Relaxed structures: amorphous SiO2/HfO2 with an oxide layer of 75% Pa and 25% Zr

Each slab has the added oxide between SiO2 below and HfO2 above. Learned potentials melted, quenched and relaxed it. DFT then relaxed only its middle, for up to 12 steps.

A slab (Hf24O115Pa6Si24Zr2), relaxed in r2SCAN:
171
Lattice="10.5 0 0 0 10.5 0 0 0 30" pbc="T T F"
O 0.84 8.941 5.402
O 9.098 7.178 5.644
O 5.346 7.885 5.721
O 3.725 9.862 5.665
O 8.989 4.465 5.906
O 6.382 10.398 5.855
O 1.665 0.791 5.968
O 8.192 1.866 6.061
O 2.261 3.598 6.133
O 4.191 5.452 6.097
O 6.791 5.821 6.121
Si 2.143 9.735 6.106
Si 9.937 8.491 6.181
Si 5.168 9.394 6.288
O 8.937 9.77 6.27
Si 8.383 5.905 6.391
Si 5.375 6.476 6.519
Si 7.77 0.373 6.569
Si 1.586 2.216 6.731
Si 9.028 3.075 6.758
O 0.037 2.566 6.937
Si 2.922 4.879 6.925
O 1.899 6.135 7.164
O 2.336 8.826 7.467
O 10.449 7.977 7.635
Si 1.474 7.513 7.943
O 5.347 9.317 7.917
O 8.534 5.994 8.016
O 2.355 1.893 8.117
O 5.153 6.781 8.116
O 7.542 0.557 8.165
O 8.458 3.424 8.256
O 3.437 4.273 8.355
Si 5.214 8.133 9.032
Si 8.52 4.809 9.126
Si 2.932 2.97 9.171
O 1.479 7.002 9.494
Si 7.19 10.183 9.542
O 6.701 8.598 9.65
O 9.873 5.314 9.908
O 4.246 2.508 9.981
O 0.52 0.395 10.14
O 7.244 5.01 10.082
O 5.974 0.531 10.182
O 1.639 3.009 10.172
O 4.158 8.02 10.256
Si 0.154 6.671 10.419
O 9.944 8.166 10.352
O 8.503 10.294 10.481
Si 9.991 9.743 10.757
Si 5.398 1.851 10.874
Si 0.837 1.813 10.959
O 6.653 2.82 11.22
Si 6.924 4.402 11.546
O 9.932 2.349 11.558
Si 3.886 8.197 11.876
O 0.392 6.303 11.977
O 2.338 8.651 12.107
O 1.894 1.453 12.171
O 5.613 5.053 12.191
O 4.798 1.365 12.3
O 10.42 9.755 12.333
O 4.989 9.259 12.376
O 8.193 4.515 12.529
O 4.08 6.908 12.824
Si 5.506 0.109 13.068
Si 1.145 9.054 13.138
O 7.145 0.206 13.24
Pa 8.754 2.449 13.387
Si 5.053 5.807 13.519
Si 1.606 1.3 13.745
O 6.393 2.868 14
Pa 10.108 5.995 13.969
O 0.083 1.6 14.056
O 0.448 7.972 14.091
O 1.832 10.192 14.161
O 9.822 4.073 14.386
O 4.172 4.82 14.497
O 6.236 6.382 14.476
O 5.061 0.251 14.614
O 2.521 2.192 14.755
O 1.512 5.635 14.818
O 8.377 1.652 15.252
Pa 4.93 2.691 15.251
Zr 7.211 0.119 15.366
O 3.086 7.854 15.836
O 8.855 6.351 15.905
O 8.375 9.207 16.017
Hf 6.892 5.905 16.338
O 6.112 4.022 16.431
Pa 2.822 5.822 16.356
O 6.037 1.17 16.657
Hf 1.819 2.412 16.75
Pa 2.126 9.504 16.687
O 0.666 0.77 16.892
O 0.651 8.043 16.892
O 3.591 3.676 16.962
O 0.896 4.236 17.02
O 3.358 1.046 17.084
O 4.889 6.272 17.186
Hf 9.19 7.978 17.341
O 7.142 7.449 17.671
O 3.971 9.208 18.052
Hf 5.048 0.64 18.341
O 7.287 4.965 18.353
Zr 5.378 4.246 18.535
O 2.29 5.998 18.549
O 9.351 2.551 18.717
Hf 5.392 7.828 18.687
O 1.441 2.431 18.805
O 9.228 9.488 18.788
O 1.458 9.743 18.75
O 6.359 9.699 18.807
O 6.092 2.379 18.927
O 9.422 6.4 18.948
Pa 0.046 4.48 18.965
Hf 10.498 0.733 19.062
O 5.207 6.018 19.662
O 3.834 3.988 19.931
O 3.799 0.809 19.978
Hf 7.723 5.862 20.136
Hf 7.812 2.517 20.212
Hf 3.136 6.101 20.347
O 4.085 7.997 20.336
Hf 2.641 9.402 20.307
Hf 7.794 9.732 20.269
Hf 2.697 2.448 20.378
O 9.096 0.832 20.509
O 9.118 4.33 20.5
O 7.015 7.787 20.558
O 1.419 4.311 20.723
O 1.304 0.745 20.777
O 6.647 0.804 20.82
O 6.626 4.189 20.762
O 1.612 7.707 20.788
O 2.585 2.508 22.406
O 7.834 2.519 22.398
O 2.587 6.014 22.405
O 7.837 6.005 22.398
O 2.583 9.511 22.406
O 7.832 9.507 22.397
O 0.06 2.513 22.592
O 5.308 2.513 22.593
O 0.063 6.013 22.597
O 5.311 6.011 22.591
O 0.057 9.513 22.592
O 5.306 9.513 22.593
Hf 1.177 0.762 22.888
Hf 6.423 0.762 22.881
Hf 1.18 4.262 22.889
Hf 6.431 4.262 22.883
Hf 1.179 7.763 22.89
Hf 6.426 7.762 22.88
Hf 3.845 2.51 23.988
Hf 9.092 2.512 23.982
Hf 3.847 6.01 23.986
Hf 9.092 6.01 23.984
Hf 3.842 9.51 23.989
Hf 9.09 9.51 23.981
O 7.8 0.763 24.346
O 7.801 7.759 24.35
O 2.551 0.761 24.36
O 4.993 0.762 24.413
O 10.24 0.761 24.41
O 2.556 4.263 24.358
O 4.998 4.261 24.411
O 7.803 4.264 24.359
O 10.245 4.26 24.412
O 2.553 7.763 24.362
O 4.996 7.76 24.41
O 10.242 7.763 24.413

A slab (Hf24O115Pa6Si24Zr2), relaxed in r2SCAN:
171
Lattice="10.5 0 0 0 10.5 0 0 0 30" pbc="T T F"
O 9.739 0.756 5.369
O 1.187 9.284 5.498
O 9.006 8.667 5.696
O 8.738 3.546 5.795
O 8.251 6.157 5.78
Si 10.173 9.781 5.955
O 3.973 8.956 6.098
O 6.047 0.08 6.213
O 2.245 6.961 6.155
Si 9.345 2.083 6.279
O 5.645 2.652 6.305
O 3.972 4.904 6.304
O 6.487 8.022 6.367
Si 2.411 8.58 6.37
Si 8.047 7.609 6.493
Si 8.325 4.835 6.717
O 3.032 2.526 6.823
Si 5.438 9.182 6.773
O 0.265 2.458 6.945
Si 4.377 3.445 6.936
Si 6.451 1.424 7.017
O 8.058 1.578 7.139
Si 2.793 5.747 7.083
Si 1.647 2.975 7.577
O 1.712 4.614 7.555
O 6.914 4.845 7.564
O 10.213 9.863 7.576
O 9.506 5.06 7.83
O 2.159 9.079 7.906
O 8.411 7.379 8.102
O 3.34 6.514 8.396
O 5.422 9.258 8.416
O 5.941 1.275 8.55
O 4.755 3.789 8.497
O 0.404 7.352 8.499
Si 0.667 8.96 8.52
Si 9.608 6.411 8.728
Si 6.05 4.673 8.945
O 1.731 2.239 9.007
Si 5.815 10.44 9.45
O 5.623 6.085 9.585
Si 4.043 6.423 9.836
O 7.023 3.819 9.888
O 0.486 9.447 10.04
O 7.304 10.219 10.059
O 9.551 5.923 10.299
Si 1.457 2.502 10.573
O 0.22 3.579 10.593
O 4.833 0.147 10.734
O 3.472 5.163 10.676
O 3.762 7.746 10.712
O 0.942 1.185 11.29
O 2.85 2.848 11.34
Si 7.011 3.449 11.44
Si 9.852 4.704 11.36
Si 0.264 10.245 11.431
Si 7.68 0.301 11.524
O 7.363 1.903 11.671
Si 3.819 4.055 11.796
O 9.199 10.469 11.784
O 5.478 3.79 11.986
O 8.346 4.269 12.021
Si 3.839 7.685 12.351
Si 5.045 10.453 12.358
O 6.648 10.114 12.574
O 0.166 4.974 12.729
O 4.962 6.584 12.71
O 0.854 9.508 12.703
O 4.162 9.197 12.869
O 2.438 7.28 13.079
O 4.771 1.272 13.25
O 3.33 4.559 13.264
Zr 1.678 5.711 14.127
O 10.278 6.992 14.1
O 6.972 5.216 14.391
Hf 4.959 5.519 14.421
Zr 0.752 8.718 14.505
Pa 8.972 5.312 14.617
O 8.028 1.444 14.978
Pa 5.919 1.633 15.091
O 4.949 7.298 15.224
O 5.508 10.121 15.278
O 0.322 4.831 15.42
O 2.133 10.076 15.399
O 0.312 1.653 15.508
O 5.027 3.556 15.539
O 3.138 5.276 15.626
O 1.956 7.425 15.672
O 9.895 9.232 15.843
Si 1.571 0.897 16.185
Pa 4.114 8.916 16.181
O 2.933 1.74 16.413
O 8.738 3.681 16.414
O 8.924 6.441 16.503
Pa 9.037 1.468 16.813
Hf 3.462 3.615 16.939
O 6.494 1.439 17.094
Hf 2.473 6.452 17.446
Hf 9.374 8.311 17.536
O 0.831 0.491 17.602
O 1.716 4.533 17.593
O 4.312 7.425 17.683
O 8.316 10.056 17.744
Pa 9.897 4.857 17.84
O 4.234 5.133 17.996
O 5.137 9.687 17.951
O 0.449 6.922 18.069
O 2.51 8.849 18.075
O 10.296 2.859 18.452
O 7.712 7.67 18.512
Hf 6.643 0.071 18.874
O 3.852 2.91 18.887
O 8.11 1.635 19.042
O 7.811 4.768 19.224
Hf 1.563 10.143 19.292
O 10.397 8.946 19.377
Hf 4.142 8.41 19.506
O 2.636 6.514 19.621
O 0.311 5.109 19.821
O 3.617 10.432 19.801
Hf 3.988 4.92 19.908
O 5.862 1.431 20.211
Hf 7.382 3.004 20.228
O 5.166 6.605 20.159
Hf 0.698 7.206 20.239
O 1.678 1.431 20.253
Hf 0.568 3.128 20.315
Pa 7.267 6.75 20.258
Hf 3.84 1.755 20.446
O 6.049 9.045 20.406
O 9.217 6.968 20.703
O 2.114 8.719 20.798
O 2.448 3.849 20.882
O 5.626 4.001 20.852
O 9.198 3.402 20.984
O 0.464 2.491 22.474
O 3.989 2.492 22.477
O 7.477 2.489 22.48
O 0.479 7.742 22.472
O 3.998 7.743 22.47
O 7.488 7.741 22.475
O 0.481 5.017 22.672
O 3.986 5.018 22.673
O 7.482 5.02 22.678
O 0.479 10.27 22.665
O 3.984 10.271 22.663
O 7.482 10.271 22.672
Hf 2.233 9.16 22.95
Hf 2.231 3.911 22.957
Hf 5.734 3.905 22.966
Hf 9.228 3.905 22.963
Hf 5.735 9.156 22.953
Hf 9.23 9.155 22.956
Hf 0.476 1.243 24.057
Hf 3.981 1.242 24.058
Hf 7.478 1.242 24.065
Hf 0.485 6.494 24.058
Hf 3.989 6.496 24.057
Hf 7.487 6.496 24.064
O 2.223 2.541 24.424
O 5.728 2.539 24.442
O 9.222 2.539 24.441
O 2.24 7.794 24.421
O 5.739 7.793 24.433
O 9.235 7.792 24.435
O 2.229 0.102 24.475
O 5.726 0.096 24.481
O 9.231 0.096 24.483
O 9.238 5.349 24.487
O 2.235 5.355 24.481
O 5.734 5.351 24.489

A slab (Hf24O115Pa6Si24Zr2), relaxed in r2SCAN:
171
Lattice="10.5 0 0 0 10.5 0 0 0 29" pbc="T T F"
O 0.157 7.94 5.024
O 8.508 2.124 5.057
O 2.84 7.321 5.107
O 8 7.351 5.068
O 0.565 1.267 5.211
O 2.162 9.77 5.221
O 5.884 2.443 5.296
O 5.411 6.386 5.272
O 3.276 1.653 5.428
O 7.429 4.682 5.425
O 9.048 9.944 5.423
Si 1.643 8.293 5.604
Si 9.534 1 5.69
Si 7.337 3.072 5.73
Si 6.974 6.236 5.743
Si 9.2 8.319 5.674
Si 1.981 0.748 5.837
Si 3.934 6.487 5.966
Si 4.66 1.943 6.246
O 3.195 5.057 6.191
O 4.979 0.571 7.062
O 1.437 8.235 7.201
O 9.583 1.3 7.293
O 7.467 2.858 7.338
O 4.41 3.12 7.335
O 7.012 6.582 7.345
O 9.196 7.953 7.277
O 4.149 7.168 7.408
O 1.915 0.639 7.482
Si 3.121 4.091 7.479
O 1.792 3.168 7.611
O 7.395 0.229 7.908
Si 8.22 1.629 8.096
Si 5.835 0.018 8.315
Si 8.152 7.243 8.305
O 5.559 8.956 8.441
Si 1.863 1.843 8.574
Si 4.313 7.977 8.775
Si 1.418 8.189 8.815
O 3.373 4.68 9.031
O 2.935 8.712 9.169
O 8.525 2.469 9.433
O 1.2 6.668 9.431
O 3.148 1.467 9.521
O 0.246 9.005 9.482
O 0.657 2.062 9.619
O 5.791 0.768 9.733
O 8.171 7.409 9.815
O 4.776 7.16 10.09
O 9.315 0.312 10.165
Si 9.721 1.875 10.357
Si 3.529 4.577 10.673
Si 1.12 6.423 11.06
Si 3.249 1.581 11.157
O 5.076 4.694 11.218
Pa 9.335 9.053 11.184
Si 6.003 0.318 11.289
O 3.055 3.175 11.346
O 5.923 9.191 11.291
O 2.522 5.659 11.393
O 10.284 5.59 11.514
Si 4.965 7.92 11.536
O 9.576 2.393 11.835
O 0.936 7.876 11.814
O 2.195 0.617 11.896
O 4.716 1.171 11.9
O 7.45 0.463 11.954
O 7.638 5.143 12.065
O 3.605 8.549 12.084
Si 6.049 5.284 12.385
Si 9.02 5.9 12.54
O 5.653 6.862 12.54
O 8.736 7.502 12.476
O 10.063 10.175 12.765
Pa 2.034 9.388 13.184
Zr 8.753 1.337 13.392
O 6.682 1.995 13.847
O 5.741 4.633 13.857
O 9.38 5.519 14.069
O 2.685 2.782 14.248
O 2.495 7.451 14.235
O 10.313 2.375 14.28
O 3.506 10.394 14.438
Pa 4.906 2.312 14.621
Si 1.2 2.852 14.922
O 8.617 0.297 15.161
O 1.052 9.871 15.21
O 1.013 4.407 15.475
Pa 2.688 6.001 15.594
O 4.251 4.419 15.954
Pa 6.19 5.427 16.02
Zr 9.697 5.485 16.031
O 7.885 6.832 16.144
O 4.624 6.965 16.089
O 1.223 1.861 16.249
O 8.015 4.252 16.238
O 0.808 6.862 16.204
Hf 2.647 0.045 16.278
O 6.122 2.541 16.348
Hf 10.065 0.201 16.395
O 3.909 1.554 16.504
O 9.787 9.029 17.509
O 2.872 8.93 17.569
O 9.38 1.543 17.783
Hf 7.881 2.892 17.85
O 1.338 0.312 17.892
O 9.913 4.023 17.884
O 2.726 6.372 17.863
O 5.973 9.176 17.89
O 6.074 4.204 18.014
O 6.17 6.641 18.047
O 9.658 6.571 18.033
Hf 4.675 2.58 18.101
Pa 7.932 7.982 18.123
O 2.659 3.42 18.191
Hf 0.959 7.668 18.207
Hf 4.408 7.72 18.263
Hf 0.821 2.381 18.423
O 6.546 1.593 18.744
O 4.139 0.903 19.15
Hf 2.679 4.961 19.556
Hf 9.701 5.166 19.598
O 0.995 6.232 19.645
Hf 5.946 10.347 19.552
Hf 2.378 10.37 19.622
Hf 6.173 5.289 19.691
O 4.36 6.279 19.75
O 7.98 3.772 19.784
O 7.934 6.381 19.8
O 1.152 8.784 19.884
O 7.675 9.143 19.861
O 4.497 3.722 19.987
O 0.846 3.812 20.021
O 4.369 8.963 19.965
O 1.206 1.346 20.054
O 2.666 4.865 21.676
O 6.163 4.871 21.674
O 9.665 4.865 21.671
O 2.667 10.113 21.675
O 6.165 10.12 21.672
O 9.662 10.116 21.672
O 2.664 2.336 21.868
O 6.164 2.343 21.866
O 9.665 2.339 21.868
O 2.664 7.586 21.869
O 6.164 7.593 21.872
O 9.665 7.588 21.863
Hf 0.915 3.453 22.157
Hf 4.413 3.456 22.157
Hf 7.915 3.457 22.155
Hf 0.915 8.702 22.154
Hf 4.413 8.705 22.159
Hf 7.915 8.707 22.155
Hf 2.664 0.866 23.259
Hf 6.164 0.87 23.256
Hf 9.663 0.868 23.257
Hf 2.663 6.116 23.261
Hf 6.163 6.12 23.26
Hf 9.664 6.119 23.255
O 0.914 4.823 23.629
O 4.415 4.824 23.632
O 7.914 4.825 23.628
O 0.912 10.072 23.626
O 4.415 10.074 23.632
O 7.914 10.075 23.63
O 0.914 2.014 23.687
O 4.413 2.016 23.683
O 7.913 2.017 23.681
O 0.911 7.265 23.683
O 4.412 7.266 23.687
O 7.917 7.267 23.682

A slab (Hf24O115Pa6Si24Zr2), relaxed in r2SCAN:
171
Lattice="10.5 0 0 0 10.5 0 0 0 30" pbc="T T F"
O 2.934 7.616 5.279
O 2.021 5.082 5.432
O 2.283 10.496 5.647
O 10.009 3.853 5.797
O 4.697 5.555 5.837
Si 3.159 6.142 5.962
O 1.854 2.555 6.052
O 7.084 4.106 6.053
Si 1.091 3.98 6.23
Si 2.674 8.983 6.16
O 6.705 0.15 6.411
Si 2.622 1.268 6.63
O 4.266 1.364 6.618
Si 8.585 3.684 6.644
O 9.384 10.019 6.607
Si 6.032 5.204 6.727
O 4.204 9.258 6.738
Si 5.177 0.056 7.017
O 8.49 2.088 6.987
O 6.965 6.523 6.98
O 1.292 8.655 6.992
Si 8.154 0.487 7.138
O 9.471 7.399 7.21
Si 10.236 8.835 7.403
O 2.877 6.383 7.55
O 1.141 4.42 7.797
O 8.774 4.814 7.824
Si 8.352 6.4 7.843
O 2.164 1.002 8.19
O 5.543 4.683 8.2
Si 2.068 5.465 8.613
O 5.476 10.496 8.58
O 8.065 0.122 8.716
O 10.206 9.215 8.984
O 8.062 6.67 9.381
O 3.186 4.671 9.47
O 1.093 6.396 9.491
Si 4.798 4.796 9.62
Si 2.344 1.076 9.821
Si 9.022 9.98 9.825
Si 5.319 0.519 10.106
O 3.908 1.326 10.164
O 5.144 6.206 10.344
O 6.571 1.477 10.495
O 1.366 2.175 10.494
O 2.002 10.105 10.457
O 5.352 3.669 10.576
O 8.125 8.914 10.632
Si 8.337 7.351 10.788
O 9.537 0.413 11.048
Si 0.833 6.552 11.085
O 5.314 9.825 11.217
Si 6.424 2.817 11.423
O 9.77 6.929 11.38
O 1.775 7.739 11.616
O 7.82 3.583 11.737
O 1.067 5.116 11.74
Si 5.623 6.399 11.875
O 7.256 6.808 11.856
Si 1.902 9.324 11.861
Pa 0.276 3.172 12.104
O 4.746 7.588 12.462
Si 4.827 9.19 12.628
Si 9.687 0.045 12.669
O 5.642 2.28 12.742
O 3.226 9.636 12.783
O 0.643 9.817 12.755
O 5.783 5.164 12.859
O 9.707 1.544 13.302
O 1.797 2.835 13.329
Zr 7.805 5.113 13.339
O 8.557 9.69 13.419
O 9.651 4.085 13.66
O 5.621 9.456 14.001
Si 5.393 1.99 14.295
O 4.053 1.079 14.552
O 8.272 6.642 14.582
O 2.503 7.809 14.745
O 6.789 1.326 14.841
O 7.377 3.895 14.816
O 1.42 0.808 15.099
O 4.765 3.287 15.094
Zr 8.919 2.517 15.165
Hf 2.695 2.67 15.161
Pa 7.506 9.8 15.332
Pa 2.756 9.807 15.37
O 5.554 6.084 15.578
O 2.326 4.598 15.681
O 9.228 0.537 15.802
Pa 3.592 6.496 16.009
Si 8.816 6.689 16.111
O 10.312 6.139 16.194
O 0.102 2.939 16.266
O 8.542 8.23 16.632
Pa 6.248 4.285 16.742
O 3.868 8.649 16.712
O 7.875 2.558 16.932
O 2.546 1.903 16.984
O 7.957 5.728 17.135
Hf 0.447 0.942 17.169
Hf 0.847 4.77 17.157
O 1.47 9.696 17.167
O 6.963 10.12 17.339
O 4.408 5.017 17.479
O 5.255 2.371 17.703
O 2.148 6.438 17.674
O 9.341 0.187 18.517
O 3.571 0.19 18.74
O 2.15 3.994 18.671
Pa 6.936 1.643 18.763
O 7.1 3.936 18.797
O 10.094 4.455 18.764
Hf 8.169 8.858 18.775
Hf 2.792 8.977 18.794
Hf 3.426 2.153 18.892
O 0.973 1.504 19.009
O 9.584 7.316 18.966
O 4.251 7.409 18.991
Hf 8.384 5.54 19.305
Hf 3.467 5.553 19.27
O 7.018 7.242 19.273
O 1.044 9.217 19.896
O 4.633 4.182 20.021
O 6.463 9.758 20.056
O 5.168 1.661 20.179
Hf 10.265 0.504 20.363
Hf 0.82 3.901 20.409
Hf 5.505 7.993 20.515
O 7.945 1.375 20.576
O 2.494 2.572 20.712
O 2.06 5.765 20.673
Hf 0.036 7.681 20.731
O 9.077 9.148 20.677
O 3.437 8.874 20.785
O 7.464 5.106 21.046
O 9.857 5.724 20.994
O 10.147 2.431 21.144
Hf 5.803 0.565 21.724
Hf 5.727 4.347 21.718
O 4.766 6.359 21.673
O 7.208 7.603 22.063
O 1.696 0.345 22.322
O 5.223 9.036 22.323
O 9.707 0.32 22.445
O 6.5 2.637 22.361
O 1.331 4.2 22.447
O 1.55 7.46 22.461
Hf 2.907 2.208 22.584
Hf 8.513 2.066 22.736
O 3.955 4.027 22.736
Hf 8.546 5.888 22.701
O 9.592 7.678 22.699
Hf 2.85 5.821 22.761
Hf 3.138 9.245 22.77
O 9.201 3.984 22.94
O 4.134 0.669 23.008
O 7.206 0.481 23.104
Hf 8.209 9.188 23.106
O 6.637 5.401 23.481
Hf 5.763 7.265 23.56
O 3.768 7.412 23.822
Hf 0.514 0.418 24.034
Hf 0.338 4.033 24.141
O 1.726 2.25 24.246
Hf 0.453 7.571 24.16
O 9.722 2.068 24.428
O 1.807 9.296 24.4
O 1.719 5.676 24.469
O 9.743 5.859 24.481
O 7.039 8.392 24.511
O 9.78 9.328 24.585

A slab (Hf24O115Pa6Si24Zr2), relaxed in r2SCAN:
171
Lattice="10.5 0 0 0 10.5 0 0 0 30" pbc="T T F"
O 0.076 7.246 5.276
O 2.615 6.814 5.452
O 7.717 6.801 5.805
O 5.443 2.107 5.942
O 3.907 4.44 5.856
O 1.752 9.341 5.917
O 6.523 4.466 5.993
Si 1.427 7.761 6.027
O 3.986 0.092 6.102
O 5.176 6.732 6.094
Si 9.23 7.217 6.205
Si 3.738 6.014 6.284
O 6.92 10.473 6.288
Si 5.208 3.607 6.419
O 9.103 8.836 6.39
Si 5.449 0.635 6.622
Si 6.545 5.991 6.561
Si 2.524 10.424 6.849
O 1.488 1.186 7.075
Si 8.323 10.082 7.058
O 9.539 5.99 7.249
O 9.348 0.839 7.26
O 10.342 3.313 7.289
O 1.266 7.563 7.644
Si 0.108 1.765 7.77
O 3.376 6.123 7.869
O 5.057 3.62 8.036
Si 10.142 4.735 8.069
O 5.37 0.556 8.241
O 6.45 5.825 8.211
O 2.964 9.984 8.368
O 7.96 9.428 8.485
Si 2.001 6.512 8.64
O 1.083 5.178 8.68
Si 5.653 4.68 9.099
Si 4.172 0.146 9.247
O 9.048 4.434 9.228
O 0.166 1.658 9.376
O 4.832 9.449 10.03
O 2.136 7.169 10.077
Si 7.914 9.169 10.118
O 3.56 1.179 10.284
O 6.83 7.951 10.382
O 5.539 4.705 10.625
O 9.276 8.565 10.83
Si 9.231 4.522 10.851
O 7.368 10.471 10.889
Si 0.14 1.942 10.975
Si 5.485 8.462 11.134
O 10.456 3.531 11.224
O 9.535 6.025 11.247
O 4.376 7.306 11.265
Si 2.822 7.762 11.444
O 7.864 4.004 11.49
O 2.567 9.414 11.511
Si 2.79 0.526 11.586
O 1.469 1.394 11.658
O 5.813 2.413 11.716
O 9.5 1.14 11.772
Si 6.321 3.897 11.944
Si 9.264 7.417 12.031
Zr 6.299 0.648 12.501
O 5.586 9.275 12.509
O 3.707 1.02 12.812
O 2.309 7.048 12.752
O 7.892 7.542 12.909
O 6.02 4.577 13.343
O 10.285 7.469 13.278
Si 9.382 1.004 13.386
O 7.818 1.277 13.712
O 9.646 10.037 14.049
O 0.006 1.927 14.102
Si 3.849 1.088 14.439
O 5.469 0.888 14.454
O 8.512 3.869 14.498
Zr 1.515 6.863 14.56
Pa 8.527 8.17 14.886
O 2.855 0.007 15.12
O 0.881 5.04 15.076
Pa 6.951 4.907 15.328
O 6.025 6.945 15.268
O 3.642 2.298 15.496
O 0.454 8.282 15.548
O 7.073 9.617 15.458
O 8.558 6.313 15.642
O 3.276 6.863 15.572
Pa 10.234 3.393 15.707
Pa 0.329 10.361 16.121
Pa 6.965 1.018 16.218
O 9.071 1.48 16.266
Si 4.723 6.924 16.285
O 6.257 3.083 16.436
O 1.217 1.761 16.639
O 5.154 5.407 16.918
Hf 3.182 1.02 17.037
O 9.123 9.358 16.968
O 8.87 4.137 17.076
O 5.151 0.388 17.225
O 2.011 9.774 17.299
O 4.726 8.044 17.456
O 3.369 2.531 18.53
Pa 5.415 3.973 18.6
O 7.228 0.125 18.712
O 7.213 2.754 18.788
O 7.175 8.101 18.805
Hf 5.502 9.328 18.783
O 0.066 0.118 18.88
O 0.129 2.821 18.892
O 3.502 5.138 18.92
O 0.226 5.277 18.907
O 7.14 5.305 18.87
O 0.096 8.073 18.904
Hf 8.909 4.013 19.132
Hf 8.871 9.211 19.088
O 3.561 10.332 19.087
Hf 1.675 9.338 19.232
Hf 1.808 3.945 19.303
O 5.162 7.788 20.235
O 5.282 2.534 20.341
Hf 7.079 6.702 20.334
O 2.098 7.687 20.319
Hf 3.645 1.33 20.434
Hf 0.051 1.436 20.425
Hf 7.122 1.381 20.364
Hf 0.108 6.642 20.361
Hf 3.69 6.461 20.46
O 8.846 7.759 20.617
O 1.917 2.509 20.695
O 8.837 2.546 20.657
O 5.46 0.022 20.792
O 8.833 0.001 20.813
O 5.399 5.254 20.812
O 8.891 5.274 20.804
O 1.767 0.005 20.895
O 1.849 5.206 20.907
O 7.117 1.147 22.521
O 0.121 1.152 22.524
O 3.611 1.151 22.523
O 0.124 6.399 22.505
O 3.607 6.399 22.506
O 7.117 6.393 22.503
O 0.119 3.869 22.716
O 3.619 3.87 22.717
O 7.119 3.865 22.707
O 0.122 9.123 22.707
O 3.617 9.124 22.707
O 7.119 9.119 22.7
Hf 1.869 4.987 22.995
Hf 5.37 4.981 22.991
Hf 8.869 4.98 22.99
Hf 1.869 10.243 23.004
Hf 5.369 10.237 22.999
Hf 8.87 10.237 23
Hf 0.119 2.4 24.111
Hf 3.619 2.4 24.11
Hf 7.119 2.398 24.107
Hf 0.121 7.647 24.091
Hf 3.617 7.648 24.092
Hf 7.119 7.645 24.086
O 1.868 1.104 24.486
O 5.369 1.102 24.477
O 8.869 1.1 24.479
O 1.869 3.549 24.53
O 5.372 3.546 24.529
O 8.865 3.545 24.528
O 8.87 6.35 24.458
O 1.867 6.354 24.47
O 5.367 6.353 24.457
O 1.869 8.797 24.523
O 5.371 8.793 24.518
O 8.868 8.79 24.516
